Relaxed surfaces of Fe (Im-3m)

Miller indices refer to the conventional cell with roughly a = 2.9 Å. A slab's termination, or an adsorbate's site, needn't be the most stable one. Unless it was free, the lattice is the bulk crystal's, which may come from another functional.

A (110) slab (Fe5, net moment 13.7 μB), relaxed in r2SCAN:
5
Lattice="2.4822 0 0 -0.8274 2.3403 0 0 0 22.2469" pbc="T T F"
Fe 0 0 7.112
Fe 0.827 1.17 9.104
Fe 0 0 11.123
Fe 0.827 1.17 13.143
Fe 0 0 15.135

A (110) slab with CO2H added as an adsorbate (CFe35HO2, net moment 95.3 μB), relaxed in r2SCAN with the first 21 atoms held:
39
Lattice="-4.1371 4.6805 0 -6.6193 -2.3403 0 0 0 22.2469" pbc="T T F"
Fe -7.447 0 5.862
Fe -4.964 0 5.862
Fe -2.482 0 5.862
Fe 0 0 5.862
Fe -8.274 2.34 5.862
Fe -5.792 2.34 5.862
Fe -3.31 2.34 5.862
Fe -5.792 -1.17 7.854
Fe -3.31 -1.17 7.854
Fe -9.102 1.17 7.854
Fe -6.619 1.17 7.854
Fe -4.137 1.17 7.854
Fe -1.655 1.17 7.854
Fe -4.964 3.51 7.854
Fe -7.447 0 9.873
Fe -4.964 0 9.873
Fe -2.482 0 9.873
Fe 0 0 9.873
Fe -8.274 2.34 9.873
Fe -5.792 2.34 9.873
Fe -3.31 2.34 9.873
Fe -5.797 -1.173 11.887
Fe -3.307 -1.162 11.904
Fe -9.102 1.169 11.882
Fe -6.614 1.177 11.892
Fe -4.135 1.167 11.898
Fe -1.661 1.172 11.899
Fe -4.966 3.515 11.895
Fe -6.571 -2.29 13.911
Fe -7.462 0.027 13.871
Fe -4.968 -0.018 13.895
Fe -8.283 2.341 13.87
Fe -5.812 2.279 13.917
Fe -3.336 2.355 13.889
Fe -2.486 0.036 13.951
C -4.356 3.095 15.411
O -5.447 3.841 15.394
H -3.167 2.303 16.633
O -3.966 2.848 16.674

A (110) slab with CO2H added as an adsorbate (CFe35HO2, net moment 95.1 μB), relaxed in r2SCAN with the first 21 atoms held:
39
Lattice="-4.1371 4.6805 0 -6.6193 -2.3403 0 0 0 22.2469" pbc="T T F"
Fe -7.447 0 5.862
Fe -4.964 0 5.862
Fe -2.482 0 5.862
Fe 0 0 5.862
Fe -8.274 2.34 5.862
Fe -5.792 2.34 5.862
Fe -3.31 2.34 5.862
Fe -5.792 -1.17 7.854
Fe -3.31 -1.17 7.854
Fe -9.102 1.17 7.854
Fe -6.619 1.17 7.854
Fe -4.137 1.17 7.854
Fe -1.655 1.17 7.854
Fe -4.964 3.51 7.854
Fe -7.447 0 9.873
Fe -4.964 0 9.873
Fe -2.482 0 9.873
Fe 0 0 9.873
Fe -8.274 2.34 9.873
Fe -5.792 2.34 9.873
Fe -3.31 2.34 9.873
Fe -5.804 -1.172 11.906
Fe -9.102 1.175 11.902
Fe -6.625 1.172 11.897
Fe -4.137 1.168 11.867
Fe -1.654 1.177 11.92
Fe -7.445 3.506 11.87
Fe -4.959 3.511 11.896
Fe -4.926 0.03 13.865
Fe -2.537 -0.036 13.876
Fe -5.783 2.312 13.901
Fe -3.311 2.328 13.858
Fe -8.291 2.386 13.877
Fe -7.43 0.069 13.971
Fe -4.183 4.607 13.974
C -5.717 -0.524 15.517
O -6.834 -1.206 15.557
H -4.464 0.292 16.63
O -5.272 -0.23 16.74

A (110) slab with CO2H added as an adsorbate (CFe35HO2, net moment 96 μB), relaxed in r2SCAN with the first 21 atoms held:
39
Lattice="-4.1371 4.6805 0 -6.6193 -2.3403 0 0 0 22.2469" pbc="T T F"
Fe -7.447 0 5.862
Fe -4.964 0 5.862
Fe -2.482 0 5.862
Fe 0 0 5.862
Fe -8.274 2.34 5.862
Fe -5.792 2.34 5.862
Fe -3.31 2.34 5.862
Fe -5.792 -1.17 7.854
Fe -3.31 -1.17 7.854
Fe -9.102 1.17 7.854
Fe -6.619 1.17 7.854
Fe -4.137 1.17 7.854
Fe -1.655 1.17 7.854
Fe -4.964 3.51 7.854
Fe -7.447 0 9.873
Fe -4.964 0 9.873
Fe -2.482 0 9.873
Fe 0 0 9.873
Fe -8.274 2.34 9.873
Fe -5.792 2.34 9.873
Fe -3.31 2.34 9.873
Fe -5.794 -1.174 11.946
Fe -9.1 1.179 11.888
Fe -6.619 1.17 11.889
Fe -4.145 1.163 11.878
Fe -1.652 1.172 11.878
Fe -7.448 3.504 11.904
Fe -4.956 3.522 11.894
Fe -7.448 0.006 13.846
Fe -5.782 2.336 13.843
Fe -3.309 2.338 13.831
Fe -2.46 0.04 13.859
Fe -4.913 0.065 13.938
Fe -8.3 2.295 13.939
Fe -4.201 4.605 14.057
O -4.417 -1.212 15.637
O -6.515 -1.88 16.019
C -5.446 -1.36 16.388
H -5.355 -1.002 17.42

A (110) slab with CO2H added as an adsorbate (CFe35HO2, net moment 96.2 μB), relaxed in r2SCAN with the first 21 atoms held:
39
Lattice="-4.1371 4.6805 0 -6.6193 -2.3403 0 0 0 22.2469" pbc="T T F"
Fe -7.447 0 5.862
Fe -4.964 0 5.862
Fe -2.482 0 5.862
Fe 0 0 5.862
Fe -8.274 2.34 5.862
Fe -5.792 2.34 5.862
Fe -3.31 2.34 5.862
Fe -5.792 -1.17 7.854
Fe -3.31 -1.17 7.854
Fe -9.102 1.17 7.854
Fe -6.619 1.17 7.854
Fe -4.137 1.17 7.854
Fe -1.655 1.17 7.854
Fe -4.964 3.51 7.854
Fe -7.447 0 9.873
Fe -4.964 0 9.873
Fe -2.482 0 9.873
Fe 0 0 9.873
Fe -8.274 2.34 9.873
Fe -5.792 2.34 9.873
Fe -3.31 2.34 9.873
Fe -5.777 -1.162 11.924
Fe -9.091 1.182 11.91
Fe -6.619 1.17 11.894
Fe -4.147 1.158 11.91
Fe -1.657 1.165 11.859
Fe -7.462 3.502 11.924
Fe -4.962 3.516 11.859
Fe -7.447 -0.034 13.817
Fe -2.468 0.034 13.848
Fe -3.31 2.34 13.848
Fe -5.792 2.375 13.817
Fe -4.151 4.646 13.848
Fe -4.964 0.034 14.113
Fe -8.274 2.306 14.113
O -4.897 -0.105 16.085
O -8.342 2.445 16.085
C -4.551 -1.17 16.658
H -4.551 -1.17 17.756

A (110) slab (Fe35, net moment 95.7 μB), relaxed in r2SCAN with the first 21 atoms held:
35
Lattice="-4.1371 4.6805 0 -6.6193 -2.3403 0 0 0 22.2469" pbc="T T F"
Fe -7.447 0 5.862
Fe -4.964 0 5.862
Fe -2.482 0 5.862
Fe 0 0 5.862
Fe -8.274 2.34 5.862
Fe -5.792 2.34 5.862
Fe -3.31 2.34 5.862
Fe -5.792 -1.17 7.854
Fe -3.31 -1.17 7.854
Fe -9.102 1.17 7.854
Fe -6.619 1.17 7.854
Fe -4.137 1.17 7.854
Fe -1.655 1.17 7.854
Fe -4.964 3.51 7.854
Fe -7.447 0 9.873
Fe -4.964 0 9.873
Fe -2.482 0 9.873
Fe 0 0 9.873
Fe -8.274 2.34 9.873
Fe -5.792 2.34 9.873
Fe -3.31 2.34 9.873
Fe -5.792 -1.171 11.896
Fe -9.1 1.169 11.896
Fe -6.62 1.171 11.895
Fe -4.137 1.17 11.896
Fe -1.656 1.171 11.893
Fe -7.445 3.509 11.892
Fe -4.963 3.511 11.895
Fe -7.444 -0.001 13.881
Fe -4.963 -0.001 13.885
Fe -2.482 -0.001 13.876
Fe -0.001 -0.001 13.895
Fe -8.278 2.341 13.887
Fe -5.791 2.342 13.888
Fe -3.307 2.341 13.891
